Relaxed point defects in PtGe2 (Pnnm)

Each is one defect in a periodic cell, named by the atoms that it adds and removes. Nearby atoms may have rearranged, and its site needn't be the most stable one. Unless it was free, the lattice is the bulk crystal's, which may come from another functional.

Cd in place of one Ge atom (CdGe31Pt16), relaxed in r2SCAN:
48
Lattice="-5.7629 -6.2267 5.9234 5.7629 -6.2267 5.9234 5.7629 6.2267 5.9234" pbc="T T T"
Ge -0.902 -2.299 2.874
Pt -2.735 -3.051 4.317
Pt 2.826 -3.117 4.412
Ge 1.872 -0.787 4.414
Ge 3.827 0.77 4.438
Pt 0.008 -6.219 5.927
Ge 0.957 -3.898 5.926
Ge -0.979 -2.328 5.926
Ge 4.609 -2.213 5.925
Pt 0.007 -0.009 5.93
Ge 4.776 3.795 5.925
Pt 5.677 6.105 5.922
Ge -3.812 -6.998 7.372
Ge 1.885 -7.029 7.42
Ge -1.872 -5.396 7.414
Ge 3.814 -5.449 7.397
Pt 2.828 -3.118 7.438
Ge 1.876 -0.788 7.437
Ge 3.828 0.77 7.412
Pt -2.736 -3.051 7.534
Pt 5.778 -6.205 8.785
Ge 6.738 -3.888 8.832
Pt 5.764 -0.006 8.838
Ge 6.742 2.298 8.835
Ge -0.966 -8.546 8.904
Pt 0.001 -6.233 8.936
Ge 0.98 -3.929 8.939
Ge 4.798 -2.319 8.87
Ge -0.903 -2.3 8.976
Ge 1.956 -7.008 10.358
Ge 3.899 -5.43 10.35
Pt 2.924 -3.105 10.38
Pt 8.603 -3.136 10.395
Ge 1.952 -0.772 10.401
Ge 7.646 -0.803 10.355
Ge 3.892 0.831 10.36
Ge 9.575 0.778 10.375
Cd 0.983 -10.078 11.849
Pt 0.014 -6.223 11.847
Ge 1.02 -3.919 11.848
Ge 6.707 -3.918 11.85
Ge 4.813 -2.309 11.85
Ge 1.954 -7.009 13.339
Ge 3.895 -5.429 13.348
Pt 2.922 -3.105 13.318
Pt 8.604 -3.135 13.303
Pt 5.778 -6.206 14.91
Ge 6.739 -3.887 14.865
